Relaxed structures from a DFT study of interstitial B at the coincidence interface of Si-terminated CoSi2(111) with two sheets of graphene

They can include metastable forms and reference structures, such as a clean host or a free molecule. Learned potentials proposed many of the starting structures, and made any amorphous part.

A periodic cell (BC84Co36Si72), relaxed in r2SCAN+rVV10 with the first 69 atoms held:
193
Lattice="5.6295 9.7506 0 -11.259 0 0 0 0 20.6422" pbc="T T T"
C -9.938 0.454 15.361
C -2.432 0.453 15.366
C -4.844 0.918 15.366
C -1.091 0.918 15.361
C -7.257 1.382 15.364
C -3.504 1.382 15.369
C -9.669 1.847 15.358
C -5.916 1.847 15.364
C -8.33 2.31 15.364
C -0.823 2.311 15.358
C -3.235 2.775 15.366
C 0.517 2.775 15.361
C -5.648 3.239 15.358
C -1.894 3.239 15.364
C -8.061 3.704 15.366
C -4.308 3.704 15.361
C -6.72 4.168 15.361
C 0.786 4.169 15.366
C -1.627 4.632 15.364
C 2.126 4.632 15.369
C -4.04 5.097 15.358
C -0.287 5.098 15.364
C -6.452 5.561 15.358
C -2.7 5.56 15.364
C -5.112 6.025 15.361
C 2.394 6.025 15.366
C -0.019 6.489 15.358
C 3.735 6.489 15.364
C -2.432 6.954 15.366
C 1.321 6.954 15.361
C -4.844 7.419 15.366
C -1.091 7.419 15.361
C -3.504 7.883 15.369
C 4.002 7.883 15.364
C -5.916 8.348 15.364
C 1.59 8.347 15.358
C -0.823 8.812 15.358
C 2.929 8.811 15.364
C -3.236 9.276 15.366
C 0.517 9.275 15.361
C -1.895 9.74 15.364
C 5.611 9.74 15.358
Si -9.134 0.296 18.769
Si -5.378 0.299 18.769
Si -1.629 0.3 18.769
Si -3.504 3.547 18.769
Si 0.252 3.55 18.769
Si -7.258 3.551 18.769
Si -5.378 6.8 18.769
Si -1.629 6.801 18.769
Si 2.125 6.797 18.769
Co -9.133 2.464 19.424
Co -5.382 2.466 19.424
Co -1.626 2.467 19.424
Co -7.255 5.717 19.424
Co -3.503 5.714 19.424
Co 0.248 5.716 19.424
Co -5.382 8.966 19.424
Co -1.626 8.968 19.424
Co 2.126 8.964 19.424
Si -7.257 1.382 20.189
Si -3.504 1.382 20.186
Si 0.249 1.382 20.189
Si -5.38 4.632 20.189
Si -1.627 4.632 20.189
Si 2.126 4.632 20.186
Si -3.504 7.883 20.186
Si 0.249 7.883 20.189
Si 4.002 7.883 20.189
Si -9.137 2.458 1.071
Si -5.384 2.46 1.069
Si -1.627 2.459 1.067
Si -7.26 5.708 1.07
Si -3.506 5.708 1.071
Si 0.246 5.707 1.069
Si -5.383 8.961 1.067
Si -1.632 8.961 1.069
Si 2.124 8.959 1.067
Co -7.26 1.376 1.846
Co -3.505 1.375 1.841
Co 0.247 1.375 1.84
Co -5.384 4.625 1.849
Co -1.627 4.623 1.849
Co 2.123 4.623 1.845
Co -3.506 7.878 1.846
Co 0.246 7.875 1.84
Co 4 7.877 1.842
Si -9.138 0.293 2.598
Si -5.382 0.291 2.576
Si -1.628 0.292 2.583
Si -7.26 3.541 2.595
Si -3.506 3.541 2.579
Si 0.247 3.538 2.599
Si -5.382 6.792 2.579
Si -1.629 6.792 2.578
Si 2.123 6.792 2.576
Si -7.274 1.359 4.146
Si -3.516 1.358 4.141
Si 0.239 1.361 4.134
Si 2.111 4.605 4.146
Si 0.236 7.859 4.139
Si 3.99 7.86 4.142
Si -5.404 4.601 4.154
Si -1.631 4.602 4.154
Si -3.518 7.869 4.152
Co -9.15 0.287 4.904
Co -5.396 0.275 4.875
Co -1.637 0.277 4.882
Co -7.285 3.516 4.904
Co -3.519 3.522 4.878
Co 0.246 3.515 4.907
Co -5.397 6.773 4.879
Co -1.638 6.777 4.876
Co 2.113 6.773 4.875
Si -3.516 5.691 5.649
Si 2.11 8.94 5.645
Si -9.149 2.439 5.701
Si -5.396 2.439 5.66
Si -1.642 2.438 5.656
Si -7.273 5.69 5.661
Si 0.236 5.69 5.656
Si -5.396 8.94 5.653
Si -1.642 8.942 5.659
Si -9.148 0.289 7.192
Si -5.384 0.267 7.167
Si -1.659 0.259 7.17
Si -7.274 3.517 7.202
Si -3.515 3.516 7.178
Si 0.253 3.508 7.198
Si -5.397 6.77 7.179
Si -1.633 6.776 7.178
Si 2.115 6.781 7.167
Co -5.4 2.437 7.947
Co -1.631 2.43 7.939
Co -7.273 5.679 7.95
Co -3.515 5.685 7.934
Co 0.242 5.681 7.941
Co -5.393 8.944 7.933
Co -1.643 8.948 7.947
Co 2.11 8.935 7.933
Co -9.116 2.45 8.149
Si -7.218 1.327 8.63
Si -3.521 1.354 8.579
Si -5.383 4.609 8.584
Si -1.643 4.61 8.578
Si 2.112 4.661 8.614
Si -3.512 7.844 8.565
Si 0.232 7.851 8.587
Si 3.988 7.85 8.583
Si 0.171 1.312 8.661
B -9.574 2.115 9.883
C -9.622 2.058 11.576
C -8.521 1.11 11.837
C -7.198 1.587 11.908
C 0.276 1.585 11.904
C -6.931 2.99 11.92
C 1.919 3.48 11.852
C -8.006 3.925 11.921
C -0.502 3.915 11.95
C 0.843 4.386 11.937
C -4.521 9.021 11.944
C -3.173 9.484 11.92
C -3.719 0.199 12.035
C 0.028 0.204 11.97
C -6.126 0.66 11.988
C -2.38 0.664 12.032
C -4.789 1.128 12.016
C -2.114 2.055 12.024
C -4.523 2.52 12.006
C -0.774 2.514 11.973
C -3.185 2.985 12.017
C -5.598 3.451 11.98
C -2.915 4.377 12.004
C -5.326 4.846 12.001
C -1.569 4.839 11.985
C -7.737 5.316 11.997
C -3.984 5.308 12.009
C -6.397 5.778 12.013
C 1.11 5.777 12.002
C -1.301 6.236 12.001
C 2.449 6.24 12.012
C -3.714 6.701 11.998
C 0.036 6.701 12.017
C -6.13 7.168 12.013
C -2.373 7.162 12
C -4.786 7.635 11.988
C 2.716 7.632 12.031
C 0.306 8.093 12.026
C 4.056 8.095 12.026
C -2.103 8.555 11.986
C 1.644 8.558 12.037
C -0.766 9.021 12.003
C 4.32 9.488 12.025

A periodic cell (BC84Co36Si72), relaxed in r2SCAN+rVV10 with the first 69 atoms held:
193
Lattice="5.6295 9.7506 0 -11.259 0 0 0 0 20.6422" pbc="T T T"
C -9.938 0.454 15.361
C -2.432 0.453 15.366
C -4.844 0.918 15.366
C -1.091 0.918 15.361
C -7.257 1.382 15.364
C -3.504 1.382 15.369
C -9.669 1.847 15.358
C -5.916 1.847 15.364
C -8.33 2.31 15.364
C -0.823 2.311 15.358
C -3.235 2.775 15.366
C 0.517 2.775 15.361
C -5.648 3.239 15.358
C -1.894 3.239 15.364
C -8.061 3.704 15.366
C -4.308 3.704 15.361
C -6.72 4.168 15.361
C 0.786 4.169 15.366
C -1.627 4.632 15.364
C 2.126 4.632 15.369
C -4.04 5.097 15.358
C -0.287 5.098 15.364
C -6.452 5.561 15.358
C -2.7 5.56 15.364
C -5.112 6.025 15.361
C 2.394 6.025 15.366
C -0.019 6.489 15.358
C 3.735 6.489 15.364
C -2.432 6.954 15.366
C 1.321 6.954 15.361
C -4.844 7.419 15.366
C -1.091 7.419 15.361
C -3.504 7.883 15.369
C 4.002 7.883 15.364
C -5.916 8.348 15.364
C 1.59 8.347 15.358
C -0.823 8.812 15.358
C 2.929 8.811 15.364
C -3.236 9.276 15.366
C 0.517 9.275 15.361
C -1.895 9.74 15.364
C 5.611 9.74 15.358
Si -9.134 0.296 18.769
Si -5.378 0.299 18.769
Si -1.629 0.3 18.769
Si -3.504 3.547 18.769
Si 0.252 3.55 18.769
Si -7.258 3.551 18.769
Si -5.378 6.8 18.769
Si -1.629 6.801 18.769
Si 2.125 6.797 18.769
Co -9.133 2.464 19.424
Co -5.382 2.466 19.424
Co -1.626 2.467 19.424
Co -7.255 5.717 19.424
Co -3.503 5.714 19.424
Co 0.248 5.716 19.424
Co -5.382 8.966 19.424
Co -1.626 8.968 19.424
Co 2.126 8.964 19.424
Si -7.257 1.382 20.189
Si -3.504 1.382 20.186
Si 0.249 1.382 20.189
Si -5.38 4.632 20.189
Si -1.627 4.632 20.189
Si 2.126 4.632 20.186
Si -3.504 7.883 20.186
Si 0.249 7.883 20.189
Si 4.002 7.883 20.189
Si -9.135 2.469 1.067
Si -5.386 2.47 1.071
Si -1.633 2.471 1.069
Si -7.261 5.719 1.068
Si -3.507 5.72 1.069
Si 0.245 5.721 1.071
Si -5.384 8.971 1.068
Si -1.63 8.972 1.068
Si 2.119 8.971 1.07
Co -7.26 1.386 1.842
Co -3.51 1.389 1.846
Co 0.246 1.388 1.843
Co -5.384 4.638 1.844
Co -1.632 4.637 1.849
Co 2.123 4.637 1.845
Co -3.507 7.889 1.843
Co 3.997 7.888 1.841
Co 0.245 7.891 1.851
Si -9.137 0.306 2.586
Si -5.386 0.307 2.601
Si -1.631 0.305 2.577
Si -7.261 3.553 2.593
Si -3.509 3.556 2.594
Si 0.246 3.555 2.579
Si -5.385 6.807 2.578
Si -1.632 6.806 2.582
Si 2.122 6.806 2.58
Si -7.272 1.39 4.136
Si -3.525 1.389 4.148
Si 0.234 1.388 4.142
Si -5.398 4.635 4.143
Si 2.116 4.635 4.15
Si -3.522 7.891 4.145
Si 3.985 7.89 4.141
Si -1.654 4.635 4.154
Si 0.23 7.901 4.157
Co -9.147 0.309 4.887
Co -5.402 0.32 4.911
Co -1.646 0.307 4.877
Co -7.266 3.549 4.896
Co -3.535 3.55 4.901
Co 0.231 3.555 4.879
Co -5.4 6.803 4.878
Co -1.649 6.808 4.882
Co 2.11 6.809 4.88
Si -5.399 8.973 5.647
Si -9.152 2.473 5.656
Si -5.4 2.476 5.699
Si -1.647 2.473 5.658
Si -7.275 5.723 5.657
Si -3.525 5.724 5.662
Si 0.231 5.725 5.653
Si -1.647 8.976 5.666
Si 2.106 8.976 5.66
Si -9.164 0.303 7.178
Si -5.402 0.34 7.207
Si -1.637 0.308 7.17
Si -7.269 3.553 7.176
Si -3.528 3.561 7.198
Si 0.232 3.557 7.179
Si -5.398 6.824 7.168
Si -1.653 6.82 7.185
Si 2.112 6.816 7.182
Co -9.141 2.474 7.942
Co -1.648 2.482 7.945
Co -7.264 5.718 7.946
Co -3.534 5.72 7.949
Co 0.226 5.729 7.936
Co -5.401 8.976 7.934
Co 2.102 8.985 7.944
Co -1.641 8.998 7.953
Co -5.374 2.498 8.126
Si -3.469 1.37 8.604
Si 0.227 1.393 8.583
Si -5.398 4.695 8.646
Si -1.642 4.653 8.586
Si 2.096 4.657 8.562
Si -3.518 7.893 8.583
Si 0.232 7.887 8.582
Si 3.978 7.895 8.587
Si -7.32 1.368 8.688
B -6.039 2.652 9.845
C -6.277 2.904 11.511
C -5.175 1.962 11.821
C -7.641 2.437 11.845
C -5.999 4.329 11.8
C -6.807 0.122 11.925
C -5.459 0.583 11.91
C -7.889 1.058 11.934
C -3.853 2.442 11.908
C -8.688 3.367 11.923
C -3.587 3.842 11.905
C -8.416 4.769 11.909
C -4.666 4.776 11.891
C -7.07 5.236 11.901
C -3.052 0.123 12.003
C -9.226 0.591 12.002
C -0.377 1.053 12.025
C -10.296 1.518 12.008
C -2.783 1.515 11.993
C -1.446 1.983 12.017
C 1.23 2.909 11.992
C -1.179 3.373 11.998
C 0.159 3.839 11.998
C -2.255 4.304 11.966
C 0.429 5.231 11.987
C -1.983 5.7 11.988
C 1.774 5.692 11.963
C -4.395 6.168 11.976
C -0.642 6.161 11.997
C -6.804 6.627 11.975
C -3.054 6.63 11.999
C -5.467 7.093 11.989
C 2.042 7.088 11.984
C -0.372 7.554 11.991
C 3.38 7.553 11.996
C -2.787 8.021 12.005
C 0.97 8.014 11.992
C -5.2 8.486 12.017
C -1.444 8.488 11.984
C -3.861 8.949 12.014
C 3.649 8.946 12.016
C 1.241 9.406 11.983
C 4.987 9.412 12.024

A periodic cell (C84Co36Si72), relaxed in r2SCAN+rVV10 with the first 69 atoms held:
192
Lattice="5.6295 9.7506 0 -11.259 0 0 0 0 20.6422" pbc="T T T"
C -9.938 0.454 15.361
C -2.432 0.453 15.366
C -4.844 0.918 15.366
C -1.091 0.918 15.361
C -7.257 1.382 15.364
C -3.504 1.382 15.369
C -9.669 1.847 15.358
C -5.916 1.847 15.364
C -8.33 2.31 15.364
C -0.823 2.311 15.358
C -3.235 2.775 15.366
C 0.517 2.775 15.361
C -5.648 3.239 15.358
C -1.894 3.239 15.364
C -8.061 3.704 15.366
C -4.308 3.704 15.361
C -6.72 4.168 15.361
C 0.786 4.169 15.366
C -1.627 4.632 15.364
C 2.126 4.632 15.369
C -4.04 5.097 15.358
C -0.287 5.098 15.364
C -6.452 5.561 15.358
C -2.7 5.56 15.364
C -5.112 6.025 15.361
C 2.394 6.025 15.366
C -0.019 6.489 15.358
C 3.735 6.489 15.364
C -2.432 6.954 15.366
C 1.321 6.954 15.361
C -4.844 7.419 15.366
C -1.091 7.419 15.361
C -3.504 7.883 15.369
C 4.002 7.883 15.364
C -5.916 8.348 15.364
C 1.59 8.347 15.358
C -0.823 8.812 15.358
C 2.929 8.811 15.364
C -3.236 9.276 15.366
C 0.517 9.275 15.361
C -1.895 9.74 15.364
C 5.611 9.74 15.358
Si -9.134 0.296 18.769
Si -5.378 0.299 18.769
Si -1.629 0.3 18.769
Si -3.504 3.547 18.769
Si 0.252 3.55 18.769
Si -7.258 3.551 18.769
Si -5.378 6.8 18.769
Si -1.629 6.801 18.769
Si 2.125 6.797 18.769
Co -9.133 2.464 19.424
Co -5.382 2.466 19.424
Co -1.626 2.467 19.424
Co -7.255 5.717 19.424
Co -3.503 5.714 19.424
Co 0.248 5.716 19.424
Co -5.382 8.966 19.424
Co -1.626 8.968 19.424
Co 2.126 8.964 19.424
Si -7.257 1.382 20.189
Si -3.504 1.382 20.186
Si 0.249 1.382 20.189
Si -5.38 4.632 20.189
Si -1.627 4.632 20.189
Si 2.126 4.632 20.186
Si -3.504 7.883 20.186
Si 0.249 7.883 20.189
Si 4.002 7.883 20.189
Si -9.134 2.463 1.068
Si -5.382 2.463 1.068
Si -1.628 2.464 1.068
Si -7.258 5.714 1.068
Si -3.505 5.713 1.068
Si 0.248 5.714 1.068
Si -5.382 8.964 1.068
Si -1.628 8.964 1.068
Si 2.125 8.963 1.068
Co -7.257 1.381 1.845
Co -3.504 1.381 1.843
Co 0.249 1.38 1.845
Co -5.38 4.631 1.845
Co -1.627 4.631 1.845
Co 2.126 4.631 1.843
Co -3.504 7.881 1.843
Co 0.249 7.881 1.845
Co 4.002 7.881 1.845
Si -9.134 0.297 2.577
Si -5.38 0.297 2.577
Si -1.628 0.297 2.577
Si -7.257 3.547 2.577
Si -3.504 3.547 2.577
Si 0.249 3.547 2.577
Si -5.38 6.798 2.577
Si -1.628 6.797 2.577
Si 2.125 6.797 2.577
Si -7.27 1.368 4.146
Si -3.517 1.368 4.145
Si 0.236 1.368 4.146
Si -5.393 4.618 4.146
Si -1.64 4.618 4.146
Si 2.113 4.618 4.145
Si -3.517 7.868 4.145
Si 0.236 7.868 4.146
Si 3.989 7.868 4.146
Co -9.146 0.284 4.879
Co -5.393 0.284 4.879
Co -1.64 0.285 4.879
Co -7.27 3.535 4.878
Co -3.517 3.534 4.879
Co 0.236 3.534 4.879
Co -5.393 6.785 4.879
Co -1.64 6.785 4.879
Co 2.113 6.785 4.879
Si -9.145 2.452 5.652
Si -5.393 2.452 5.652
Si -1.64 2.452 5.652
Si -7.269 5.702 5.652
Si -3.516 5.702 5.652
Si 0.237 5.702 5.652
Si -5.392 8.952 5.652
Si -1.64 8.952 5.652
Si 2.114 8.952 5.652
Si -9.147 0.284 7.18
Si -5.394 0.283 7.18
Si -1.64 0.283 7.18
Si -7.269 3.534 7.18
Si -3.517 3.534 7.18
Si 0.236 3.533 7.18
Si -5.393 6.783 7.18
Si -1.64 6.784 7.18
Si 2.112 6.784 7.18
Co -9.147 2.449 7.935
Co -5.394 2.449 7.936
Co -1.641 2.449 7.935
Co -7.271 5.699 7.935
Co -3.517 5.7 7.935
Co 0.236 5.699 7.936
Co -5.394 8.949 7.936
Co -1.641 8.949 7.935
Co 2.112 8.95 7.935
Si -7.271 1.365 8.582
Si -3.518 1.366 8.584
Si 0.236 1.366 8.591
Si -5.394 4.616 8.591
Si -1.641 4.616 8.583
Si 2.112 4.616 8.584
Si -3.518 7.866 8.584
Si 0.236 7.866 8.591
Si 3.988 7.866 8.583
C -7.508 0.036 11.999
C -3.756 0.036 12.001
C -9.921 0.5 11.995
C -6.168 0.501 11.996
C -8.581 0.965 11.997
C -1.076 0.965 11.996
C -3.487 1.43 12.003
C 0.266 1.429 11.991
C -5.9 1.894 11.998
C -2.147 1.894 12.002
C -8.313 2.358 11.998
C -4.56 2.358 12.001
C -6.973 2.822 11.996
C 0.534 2.823 11.995
C -1.879 3.286 11.999
C 1.874 3.286 12.001
C -4.291 3.75 11.995
C -0.538 3.751 11.996
C -6.705 4.215 11.996
C -2.951 4.215 11.997
C -5.364 4.68 11.991
C 2.142 4.68 12.003
C -7.776 5.144 12.002
C -0.27 5.144 11.998
C -2.684 5.608 11.998
C 1.069 5.608 12.001
C -5.095 6.073 11.995
C -1.343 6.073 11.996
C -3.756 6.536 12.001
C 3.751 6.536 11.999
C -6.168 7.001 11.996
C 1.338 7 11.995
C -1.076 7.466 11.996
C 2.678 7.465 11.997
C -3.487 7.93 12.003
C 0.266 7.93 11.991
C -5.9 8.395 11.998
C -2.147 8.394 12.002
C -4.56 8.859 12.001
C 2.946 8.858 11.998
C 0.534 9.323 11.995
C 4.286 9.323 11.996
